Relaxed structures from a DFT study of these cases:
- (2,4-dimethylpentadienyl)(ethylcyclopentadienyl)ruthenium adsorbed on a full inhibitor layer of acetylacetone (enol) (bound by Hacac → C5H7O2* + ½ H2; 2.5 per nm²) on bare Ru(0001)
- the reaction Ru(EtCp)(dmpd) → C14H19Ru* + H* (by C-H scission; Ru(EtCp)(dmpd) = (2,4-dimethylpentadienyl)(ethylcyclopentadienyl)ruthenium) at a full inhibitor layer of acetylacetone (enol) (bound by Hacac → C5H7O2* + ½ H2; 2.5 per nm²) on bare Ru(0001)
- the reaction [C5H6O2]H* + Ru(EtCp)(dmpd) → [C5H6O2]Ru(EtCp)* + Hdmpd (Ru(EtCp)(dmpd) = (2,4-dimethylpentadienyl)(ethylcyclopentadienyl)ruthenium) at a full inhibitor layer of acetylacetone (enol) (bound by Hacac → C5H7O2* + ½ H2; 2.5 per nm²) on bare Ru(0001)
- (2,4-dimethylpentadienyl)(ethylcyclopentadienyl)ruthenium adsorbed on a full inhibitor layer of acetylacetone (enol) (bound by Hacac → C5H7O2* + ½ H2; 2.5 per nm²), less one molecule per cell, on bare Ru(0001)
- the reaction Ru(EtCp)(dmpd) → C14H19Ru* + H* (by C-H scission; Ru(EtCp)(dmpd) = (2,4-dimethylpentadienyl)(ethylcyclopentadienyl)ruthenium) at a full inhibitor layer of acetylacetone (enol) (bound by Hacac → C5H7O2* + ½ H2; 2.5 per nm²), less one molecule per cell, on bare Ru(0001)
- the reaction [C5H6O2]H* + Ru(EtCp)(dmpd) → [C5H6O2]Ru(EtCp)* + Hdmpd (Ru(EtCp)(dmpd) = (2,4-dimethylpentadienyl)(ethylcyclopentadienyl)ruthenium) at a full inhibitor layer of acetylacetone (enol) (bound by Hacac → C5H7O2* + ½ H2; 2.5 per nm²), less one molecule per cell, on bare Ru(0001)

They can include metastable forms and reference structures, such as a clean host or a free molecule. Learned potentials proposed many of the starting structures, and made any amorphous part.

A slab (C34H48O8Ru101), relaxed in r2SCAN+rVV10 with the first 50 atoms held:
191
Lattice="13.485 0 0 -6.7425 11.6784 0 0 0 30" pbc="T T F"
Ru 0 1.557 6
Ru 2.697 1.557 6
Ru 5.394 1.557 6
Ru 8.091 1.557 6
Ru 10.788 1.557 6
Ru -1.349 3.893 6
Ru 1.348 3.893 6
Ru 4.045 3.893 6
Ru 6.742 3.893 6
Ru 9.439 3.893 6
Ru -2.697 6.229 6
Ru 0 6.229 6
Ru 2.697 6.229 6
Ru 5.394 6.229 6
Ru 8.091 6.229 6
Ru -4.046 8.564 6
Ru -1.349 8.564 6
Ru 1.348 8.564 6
Ru 4.045 8.564 6
Ru 6.742 8.564 6
Ru -5.394 10.9 6
Ru -2.697 10.9 6
Ru 0 10.9 6
Ru 2.697 10.9 6
Ru 5.394 10.9 6
Ru 1.348 0.779 8.126
Ru 4.045 0.779 8.126
Ru 6.742 0.779 8.126
Ru 9.439 0.779 8.126
Ru 12.136 0.779 8.126
Ru 0 3.114 8.126
Ru 2.697 3.114 8.126
Ru 5.394 3.114 8.126
Ru 8.091 3.114 8.126
Ru 10.788 3.114 8.126
Ru -1.349 5.45 8.126
Ru 1.348 5.45 8.126
Ru 4.045 5.45 8.126
Ru 6.742 5.45 8.126
Ru 9.439 5.45 8.126
Ru -2.697 7.786 8.126
Ru 0 7.786 8.126
Ru 2.697 7.786 8.126
Ru 5.394 7.786 8.126
Ru 8.091 7.786 8.126
Ru -4.046 10.121 8.126
Ru -1.349 10.121 8.126
Ru 1.348 10.121 8.126
Ru 4.045 10.121 8.126
Ru 6.742 10.121 8.126
Ru 5.393 1.56 10.245
Ru -1.343 3.895 10.249
Ru 1.355 3.894 10.24
Ru 4.042 3.894 10.239
Ru 2.711 6.224 10.243
Ru 5.397 6.227 10.239
Ru -1.352 8.567 10.248
Ru 1.353 8.573 10.247
Ru 0.012 10.913 10.24
Ru 2.714 10.905 10.225
Ru 2.69 1.547 10.253
Ru 0 1.552 10.255
Ru 8.103 1.552 10.26
Ru 10.787 1.553 10.253
Ru 6.749 3.898 10.256
Ru 9.44 3.898 10.254
Ru -2.708 6.229 10.25
Ru 0.009 6.222 10.255
Ru 8.09 6.241 10.258
Ru -4.053 8.554 10.258
Ru 4.042 8.557 10.275
Ru 6.743 8.568 10.283
Ru -5.403 10.902 10.26
Ru -2.704 10.905 10.253
Ru 5.384 10.903 10.255
Ru 1.332 0.794 12.338
Ru 4.029 0.824 12.315
Ru 6.703 0.782 12.29
Ru 12.144 0.769 12.285
Ru -0.009 3.108 12.27
Ru 2.698 3.118 12.261
Ru 5.401 3.116 12.256
Ru 8.091 3.114 12.318
Ru 10.84 3.106 12.277
Ru -1.329 5.434 12.27
Ru 6.748 5.429 12.279
Ru 9.475 5.424 12.349
Ru -2.655 7.775 12.295
Ru -0.014 7.792 12.253
Ru 2.67 7.807 12.308
Ru 5.374 7.773 12.33
Ru -4.033 10.118 12.289
Ru -1.345 10.125 12.259
Ru 1.312 10.103 12.316
Ru 4.066 10.131 12.29
Ru 6.683 10.144 12.306
Ru 4.096 5.375 12.447
Ru 1.307 5.455 12.352
Ru 8.061 7.823 12.435
Ru 9.501 0.807 12.463
O 6.795 0.643 14.389
C 4.803 5.816 14.443
C 2.308 6.228 14.443
O 2.546 7.543 14.41
O -2.783 7.711 14.412
C 8.182 8.99 14.445
C 1.078 11.468 14.433
O 1.474 0.994 14.478
C 3.856 1.022 14.488
C 9.409 1.739 14.458
O 8.303 2.634 14.506
C 3.457 5.347 14.525
C 9.78 5.519 14.514
C 0.982 5.721 14.516
C -3.873 6.935 14.461
O 5.036 7.219 14.537
H -3.383 9.059 14.526
O -4.132 9.768 14.451
C 0.827 10.068 14.452
H 6.717 10.613 14.511
H -2.792 11.608 14.523
C 9.152 0.339 14.561
H 7.508 2.005 14.57
H 11.075 3.155 14.612
H 6.862 5.084 14.588
H 4.096 7.598 14.604
C 8.325 7.582 14.584
H -0.196 9.803 14.724
H -2.706 5.228 14.83
H 0.211 6.434 14.793
H 3.283 4.353 14.923
H 0.849 4.727 14.928
H 1.575 9.42 14.898
C 2.58 1.424 15.007
H 4.695 1.49 14.994
H 8.989 4.937 14.979
H 7.506 7.035 15.028
H 3.175 11.376 14.986
C 10.611 2.31 15.143
H 5.62 3.966 15.129
C 5.891 5.024 15.106
C 7.042 9.723 15.08
H 11.377 1.543 15.245
H 6.194 9.061 15.231
H 0.378 1.826 15.286
H -0.961 7.939 15.931
O 0.137 2.471 16.022
H 7.388 10.122 16.042
C 2.485 2.311 16.127
H 10.327 2.677 16.137
H 6.046 5.381 16.133
H -1.106 11.476 16.44
H 3.396 2.598 16.634
C 1.292 2.803 16.585
H 0.743 7.903 16.553
C -0.309 7.93 16.801
H 7.304 1.486 16.902
H -3.195 9.819 16.876
H -2.755 6.879 17.036
H 8.236 0.056 17.346
H 0.753 4.708 17.35
C -1.458 11.137 17.403
H -1.894 5.407 17.456
C -2.568 10.257 17.639
C 7.851 1.008 17.718
C 1.162 3.76 17.713
H 1.869 8.689 17.743
C -2.11 6.429 17.792
C -0.835 7.217 17.922
H 8.696 1.651 17.972
H 2.122 3.95 18.187
Ru -0.748 9.316 18.392
H 0.459 3.37 18.453
C 1.396 9.124 18.614
H -2.658 6.369 18.734
C -0.927 11.52 18.674
C 6.951 0.787 18.925
H 1.95 9.966 19.024
C -2.721 10.105 19.049
H 6.532 1.749 19.247
C -0.256 7.359 19.219
H -3.472 9.511 19.547
C 0.734 8.319 19.593
C -1.707 10.88 19.682
H 7.538 0.419 19.772
H -0.781 6.869 20.035
H -1.543 10.967 20.747
C 0.953 8.568 21.061
H 1.207 9.615 21.235
H 1.791 7.966 21.427
H 0.072 8.321 21.656

A slab (C34H48O8Ru101), relaxed in r2SCAN+rVV10 with the first 50 atoms held:
191
Lattice="13.485 0 0 -6.7425 11.6784 0 0 0 30" pbc="T T F"
Ru 0 1.557 6
Ru 2.697 1.557 6
Ru 5.394 1.557 6
Ru 8.091 1.557 6
Ru 10.788 1.557 6
Ru -1.349 3.893 6
Ru 1.348 3.893 6
Ru 4.045 3.893 6
Ru 6.742 3.893 6
Ru 9.439 3.893 6
Ru -2.697 6.229 6
Ru 0 6.229 6
Ru 2.697 6.229 6
Ru 5.394 6.229 6
Ru 8.091 6.229 6
Ru -4.046 8.564 6
Ru -1.349 8.564 6
Ru 1.348 8.564 6
Ru 4.045 8.564 6
Ru 6.742 8.564 6
Ru -5.394 10.9 6
Ru -2.697 10.9 6
Ru 0 10.9 6
Ru 2.697 10.9 6
Ru 5.394 10.9 6
Ru 1.348 0.779 8.126
Ru 4.045 0.779 8.126
Ru 6.742 0.779 8.126
Ru 9.439 0.779 8.126
Ru 12.136 0.779 8.126
Ru 0 3.114 8.126
Ru 2.697 3.114 8.126
Ru 5.394 3.114 8.126
Ru 8.091 3.114 8.126
Ru 10.788 3.114 8.126
Ru -1.349 5.45 8.126
Ru 1.348 5.45 8.126
Ru 4.045 5.45 8.126
Ru 6.742 5.45 8.126
Ru 9.439 5.45 8.126
Ru -2.697 7.786 8.126
Ru 0 7.786 8.126
Ru 2.697 7.786 8.126
Ru 5.394 7.786 8.126
Ru 8.091 7.786 8.126
Ru -4.046 10.121 8.126
Ru -1.349 10.121 8.126
Ru 1.348 10.121 8.126
Ru 4.045 10.121 8.126
Ru 6.742 10.121 8.126
Ru 2.682 1.555 10.238
Ru 5.399 1.561 10.238
Ru 1.358 3.894 10.244
Ru 4.034 3.899 10.25
Ru 2.71 6.221 10.245
Ru 5.398 6.228 10.239
Ru -1.347 8.565 10.249
Ru 1.351 8.572 10.247
Ru -2.698 10.888 10.24
Ru 0.013 10.91 10.238
Ru 2.715 10.906 10.227
Ru 0 1.553 10.251
Ru 8.102 1.552 10.261
Ru 10.785 1.551 10.255
Ru -1.343 3.893 10.253
Ru 6.75 3.897 10.257
Ru 9.441 3.898 10.258
Ru -2.707 6.227 10.251
Ru 0.011 6.218 10.259
Ru 8.093 6.241 10.263
Ru -4.052 8.554 10.255
Ru 4.042 8.558 10.27
Ru 6.744 8.565 10.28
Ru -5.402 10.903 10.26
Ru 5.382 10.902 10.252
Ru 5.411 3.122 12.249
Ru 1.31 0.785 12.329
Ru 4.04 0.788 12.271
Ru 6.703 0.781 12.284
Ru 12.138 0.771 12.283
Ru 2.731 3.044 12.329
Ru -0.01 3.104 12.273
Ru 8.09 3.115 12.32
Ru 10.845 3.104 12.281
Ru -1.328 5.433 12.273
Ru 6.75 5.431 12.28
Ru -2.652 7.78 12.294
Ru -0.006 7.781 12.255
Ru 2.669 7.807 12.303
Ru 5.372 7.781 12.322
Ru -4.024 10.122 12.286
Ru -1.346 10.13 12.258
Ru 1.308 10.105 12.314
Ru 4.062 10.134 12.287
Ru 6.683 10.141 12.308
Ru 1.314 5.45 12.352
Ru 4.094 5.392 12.446
Ru 9.477 5.428 12.353
Ru 8.068 7.818 12.418
Ru 9.491 0.811 12.475
H 4.005 0.841 14.127
C 3.577 1.926 14.164
O 6.744 0.65 14.39
C 4.838 5.897 14.432
O 2.546 7.573 14.406
O -2.782 7.739 14.404
C 8.206 9.047 14.441
C 0.792 10.072 14.446
H 6.657 10.614 14.409
C 1.029 11.476 14.438
O 1.429 0.972 14.458
C 9.363 1.75 14.466
O 8.257 2.645 14.507
H 6.915 5.2 14.531
C 3.506 5.403 14.533
C 9.765 5.555 14.521
C 1.026 5.712 14.53
C 2.337 6.255 14.451
C -3.877 6.974 14.459
O 5.043 7.303 14.512
H -3.364 9.115 14.531
O -4.112 9.82 14.45
C 9.103 0.35 14.574
H 7.46 2.021 14.575
H 10.995 3.19 14.624
C 8.33 7.638 14.578
H 4.095 7.664 14.586
H 4.331 2.499 14.706
H -0.227 9.786 14.713
H -2.723 5.263 14.845
H 0.24 6.407 14.81
C 2.335 1.799 14.891
H 3.353 4.412 14.932
H 1.547 9.434 14.895
H 0.934 4.72 14.965
H 8.971 4.982 14.992
H 7.503 7.108 15.026
C 7.046 9.779 15.034
H 3.124 11.389 15.006
H 5.713 4.081 15.143
C 5.958 5.139 15.078
H 11.337 1.582 15.249
C 10.556 2.331 15.153
H 6.23 9.097 15.249
H 0.288 1.175 15.542
H -1.121 7.836 15.92
H -1.697 11.144 15.884
H 7.385 10.277 15.951
C 2.099 2.503 16.11
H 6.139 5.525 16.09
H 10.268 2.685 16.152
O -0.055 1.592 16.393
H 5.641 2.286 16.486
H 2.881 3.126 16.52
H 0.564 7.876 16.596
C 0.924 2.391 16.801
C -0.496 7.922 16.805
C -1.893 11.039 16.942
H 7.389 0.574 17.002
H -3.662 9.665 17.027
H -2.944 6.9 17.091
H 7.071 3.029 17.214
C 6.236 2.35 17.399
C -2.927 10.256 17.552
H -2.114 5.494 17.736
H 1.65 8.814 17.687
C 6.728 0.955 17.784
H -0.244 3.793 17.87
C -2.328 6.553 17.922
C 5.589 0.006 17.976
C 0.616 3.141 18.044
C -1.05 7.346 17.986
H 5.605 2.778 18.182
Ru -0.983 9.485 18.219
H 1.46 3.75 18.36
C 1.159 9.338 18.496
H 7.32 1.003 18.702
H 0.34 2.45 18.843
H -2.907 6.626 18.845
H 1.695 10.23 18.812
C -2.834 10.428 18.967
C -1.743 11.312 19.226
C -0.5 7.643 19.27
C 0.483 8.644 19.547
H -3.486 9.989 19.706
H -1.039 7.251 20.129
H -1.407 11.646 20.197
C 0.672 9.06 20.982
H 0.947 10.114 21.039
H 1.486 8.487 21.438
H -0.229 8.903 21.578

A slab (C20H28O8Ru100), relaxed in r2SCAN+rVV10 with the first 50 atoms held:
156
Lattice="13.485 0 0 -6.7425 11.6784 0 0 0 27.5" pbc="T T F"
Ru 0 1.557 6
Ru 2.697 1.557 6
Ru 5.394 1.557 6
Ru 8.091 1.557 6
Ru 10.788 1.557 6
Ru -1.349 3.893 6
Ru 1.348 3.893 6
Ru 4.045 3.893 6
Ru 6.742 3.893 6
Ru 9.439 3.893 6
Ru -2.697 6.229 6
Ru 0 6.229 6
Ru 2.697 6.229 6
Ru 5.394 6.229 6
Ru 8.091 6.229 6
Ru -4.046 8.564 6
Ru -1.349 8.564 6
Ru 1.348 8.564 6
Ru 4.045 8.564 6
Ru 6.742 8.564 6
Ru -5.394 10.9 6
Ru -2.697 10.9 6
Ru 0 10.9 6
Ru 2.697 10.9 6
Ru 5.394 10.9 6
Ru 1.348 0.779 8.126
Ru 4.045 0.779 8.126
Ru 6.742 0.779 8.126
Ru 9.439 0.779 8.126
Ru 12.136 0.779 8.126
Ru 0 3.114 8.126
Ru 2.697 3.114 8.126
Ru 5.394 3.114 8.126
Ru 8.091 3.114 8.126
Ru 10.788 3.114 8.126
Ru -1.349 5.45 8.126
Ru 1.348 5.45 8.126
Ru 4.045 5.45 8.126
Ru 6.742 5.45 8.126
Ru 9.439 5.45 8.126
Ru -2.697 7.786 8.126
Ru 0 7.786 8.126
Ru 2.697 7.786 8.126
Ru 5.394 7.786 8.126
Ru 8.091 7.786 8.126
Ru -4.046 10.121 8.126
Ru -1.349 10.121 8.126
Ru 1.348 10.121 8.126
Ru 4.045 10.121 8.126
Ru 6.742 10.121 8.126
Ru 0 1.553 10.249
Ru 2.682 1.556 10.238
Ru 5.399 1.561 10.237
Ru 1.358 3.896 10.247
Ru 2.709 6.22 10.247
Ru 5.397 6.227 10.239
Ru -1.349 8.566 10.249
Ru 1.352 8.573 10.246
Ru -2.7 10.889 10.242
Ru 0.014 10.911 10.237
Ru 2.714 10.904 10.225
Ru 8.103 1.552 10.261
Ru 10.785 1.55 10.255
Ru -1.343 3.891 10.253
Ru 4.032 3.899 10.251
Ru 6.751 3.896 10.257
Ru 9.441 3.897 10.258
Ru -2.707 6.227 10.25
Ru 0.012 6.216 10.26
Ru 8.094 6.241 10.262
Ru -4.051 8.553 10.257
Ru 4.044 8.558 10.269
Ru 6.745 8.564 10.279
Ru -5.401 10.901 10.259
Ru 5.382 10.902 10.252
Ru 5.412 3.122 12.249
Ru 1.31 0.783 12.325
Ru 4.037 0.791 12.272
Ru 6.7 0.782 12.284
Ru 12.139 0.772 12.283
Ru 2.73 3.044 12.333
Ru -0.01 3.104 12.275
Ru 8.091 3.114 12.32
Ru 10.845 3.102 12.28
Ru -1.327 5.43 12.272
Ru 6.751 5.429 12.279
Ru -2.649 7.777 12.297
Ru -0.007 7.78 12.252
Ru 2.675 7.815 12.3
Ru 5.377 7.777 12.321
Ru -4.023 10.119 12.29
Ru -1.346 10.131 12.257
Ru 1.302 10.104 12.315
Ru 4.064 10.135 12.286
Ru 6.682 10.14 12.306
Ru 9.479 5.426 12.352
Ru 1.311 5.461 12.363
Ru 8.073 7.817 12.415
Ru 9.487 0.808 12.473
Ru 4.097 5.391 12.451
H 3.997 0.841 14.135
C 3.574 1.925 14.174
O 6.723 0.663 14.391
O 1.429 0.959 14.449
C 4.833 5.885 14.436
O 2.578 7.611 14.404
O -2.75 7.732 14.416
C 0.727 10.074 14.44
H 6.676 10.592 14.413
C 0.992 11.475 14.442
C 9.35 1.727 14.464
O 8.255 2.635 14.504
C 3.488 5.419 14.532
C 9.791 5.548 14.521
C 1.012 5.796 14.543
C 2.339 6.298 14.454
C -3.842 6.967 14.467
O 5.06 7.289 14.511
C 8.227 9.031 14.454
H -3.346 9.109 14.54
O -4.098 9.808 14.459
C 9.075 0.329 14.568
H 7.452 2.015 14.57
H 10.99 3.155 14.623
H 6.894 5.153 14.554
C 8.357 7.623 14.573
H 4.116 7.666 14.583
H 4.324 2.496 14.725
H -0.31 9.818 14.679
H -2.699 5.244 14.838
H 0.248 6.526 14.806
C 2.321 1.804 14.88
H 3.313 4.431 14.929
H 1.459 9.411 14.89
H 0.884 4.814 14.99
H 8.993 4.977 14.988
H 7.532 7.083 15.013
C 7.06 9.756 15.04
H 3.089 11.358 14.997
C 5.937 5.119 15.102
H 11.326 1.54 15.233
C 10.55 2.295 15.15
H 5.675 4.065 15.189
H 6.245 9.07 15.243
H 0.275 1.152 15.51
H 7.388 10.249 15.962
C 2.055 2.519 16.089
H 6.123 5.525 16.104
H 10.271 2.643 16.153
O -0.081 1.562 16.358
H 2.818 3.162 16.502
C 0.878 2.381 16.771
H -0.33 3.75 17.841
C 0.545 3.119 18.015
H 1.374 3.742 18.341
H 0.28 2.416 18.808

A slab (C34H48O8Ru101), relaxed in r2SCAN+rVV10 with the first 50 atoms held:
191
Lattice="13.485 0 0 -6.7425 11.6784 0 0 0 30" pbc="T T F"
Ru 0 1.557 6
Ru 2.697 1.557 6
Ru 5.394 1.557 6
Ru 8.091 1.557 6
Ru 10.788 1.557 6
Ru -1.349 3.893 6
Ru 1.348 3.893 6
Ru 4.045 3.893 6
Ru 6.742 3.893 6
Ru 9.439 3.893 6
Ru -2.697 6.229 6
Ru 0 6.229 6
Ru 2.697 6.229 6
Ru 5.394 6.229 6
Ru 8.091 6.229 6
Ru -4.046 8.564 6
Ru -1.349 8.564 6
Ru 1.348 8.564 6
Ru 4.045 8.564 6
Ru 6.742 8.564 6
Ru -5.394 10.9 6
Ru -2.697 10.9 6
Ru 0 10.9 6
Ru 2.697 10.9 6
Ru 5.394 10.9 6
Ru 1.348 0.779 8.126
Ru 4.045 0.779 8.126
Ru 6.742 0.779 8.126
Ru 9.439 0.779 8.126
Ru 12.136 0.779 8.126
Ru 0 3.114 8.126
Ru 2.697 3.114 8.126
Ru 5.394 3.114 8.126
Ru 8.091 3.114 8.126
Ru 10.788 3.114 8.126
Ru -1.349 5.45 8.126
Ru 1.348 5.45 8.126
Ru 4.045 5.45 8.126
Ru 6.742 5.45 8.126
Ru 9.439 5.45 8.126
Ru -2.697 7.786 8.126
Ru 0 7.786 8.126
Ru 2.697 7.786 8.126
Ru 5.394 7.786 8.126
Ru 8.091 7.786 8.126
Ru -4.046 10.121 8.126
Ru -1.349 10.121 8.126
Ru 1.348 10.121 8.126
Ru 4.045 10.121 8.126
Ru 6.742 10.121 8.126
Ru 5.405 1.55 10.243
Ru 0.002 1.559 10.245
Ru 2.686 1.563 10.245
Ru 8.105 1.553 10.245
Ru 10.8 1.564 10.237
Ru -1.349 3.892 10.248
Ru 1.358 3.9 10.24
Ru 6.746 3.895 10.249
Ru 0.012 6.216 10.244
Ru 2.71 6.218 10.243
Ru 5.397 6.226 10.24
Ru 1.336 8.557 10.245
Ru 2.707 10.897 10.204
Ru 5.39 10.899 10.248
Ru 4.033 3.9 10.252
Ru 9.441 3.9 10.256
Ru -2.708 6.231 10.251
Ru 8.091 6.239 10.253
Ru -4.047 8.558 10.255
Ru -1.345 8.575 10.254
Ru 4.046 8.559 10.268
Ru 6.743 8.565 10.274
Ru -5.403 10.902 10.259
Ru -2.684 10.884 10.262
Ru -0.015 10.902 10.281
Ru 5.424 3.124 12.249
Ru 1.307 0.783 12.313
Ru 4.033 0.806 12.266
Ru 6.792 0.837 12.32
Ru 9.491 0.772 12.339
Ru 12.138 0.804 12.275
Ru -0.027 3.111 12.272
Ru 2.723 3.054 12.34
Ru 8.096 3.115 12.28
Ru 10.828 3.105 12.284
Ru -1.336 5.433 12.27
Ru 6.748 5.416 12.277
Ru -2.67 7.779 12.296
Ru -0.009 7.773 12.274
Ru 2.674 7.801 12.29
Ru 5.372 7.77 12.317
Ru -4.035 10.113 12.291
Ru 1.385 10.132 12.304
Ru 4.055 10.149 12.293
Ru 6.698 10.138 12.301
Ru 9.463 5.419 12.355
Ru 1.302 5.474 12.351
Ru 8.045 7.815 12.42
Ru 4.09 5.394 12.456
Ru -1.322 10.195 12.475
H 0.017 9.306 13.289
H 3.821 0.908 14.148
C 2.425 11.203 14.093
C 3.441 1.983 14.205
H 1.552 10.503 14.245
O 7.513 1.297 14.282
O 1.31 0.984 14.436
C 2.286 6.356 14.441
O -2.861 7.664 14.393
O 2.537 7.664 14.394
C 8.12 8.96 14.427
O -4.198 9.732 14.437
H 6.62 10.57 14.42
C 8.79 0.893 14.46
C 3.425 5.462 14.527
C 9.689 5.474 14.535
C 0.96 5.845 14.509
C 4.775 5.905 14.457
C -3.949 6.889 14.457
O 5.02 7.306 14.506
H -3.453 9.017 14.516
H 6.806 5.116 14.636
C 8.253 7.552 14.573
H 4.081 7.697 14.576
C -1.319 10.75 14.633
H 3.29 10.806 14.635
H 5.482 0.154 14.727
H 4.182 2.545 14.775
H 0.186 6.566 14.76
C 2.167 1.858 14.875
H 3.231 4.479 14.928
H -2.809 5.141 14.852
H -2.34 10.462 14.859
H 0.837 4.862 14.953
H 8.872 4.919 14.983
H 7.427 7.015 15.014
C 6.976 9.711 15.031
C 5.84 5.124 15.161
H 6.138 9.053 15.234
H 5.541 4.081 15.254
H 0.007 1.326 15.358
C 9.589 1.615 15.424
H 7.42 2.515 15.396
H -1.144 8.165 15.475
H 10.615 1.302 15.566
C -0.416 10.159 15.678
C 1.837 2.614 16.039
C -0.433 8.774 16.022
H 7.329 10.177 15.959
O -0.382 1.81 16.143
O 7.825 3.034 16.141
C 9.094 2.587 16.232
H 6.012 5.529 16.166
H 0.498 8.27 16.247
H 6.907 0.445 16.311
H 2.589 3.246 16.489
C 0.268 11.072 16.55
C 0.596 2.575 16.614
H -3.757 11.208 16.828
H -3.66 8.53 16.963
H 9.896 4.325 17.153
H 10.885 2.858 17.34
C 9.869 3.244 17.31
H -0.542 4.137 17.467
H -2.656 6.407 17.561
C -3.339 10.632 17.642
C -3.277 9.212 17.71
Ru -1.19 9.928 17.686
C 0.208 3.405 17.779
H 1.25 8.635 17.855
C 0.775 10.787 17.853
H -0.993 6.703 18.049
H 1.062 3.939 18.189
H 9.385 3.073 18.276
H 7.375 1.197 18.408
C -1.983 6.432 18.421
C 0.793 9.458 18.388
H -0.247 2.786 18.555
C 7.874 0.281 18.728
H 8.955 0.454 18.694
C -2.706 11.155 18.804
H -1.948 5.428 18.85
C -2.613 8.829 18.922
H 4.164 0.522 19.04
C -2.449 7.444 19.461
H 0.961 9.412 19.463
C -2.261 10.054 19.59
H 7.608 0.077 19.767
H -3.402 7.112 19.893
H -1.732 7.477 20.286
H -1.751 10.116 20.541
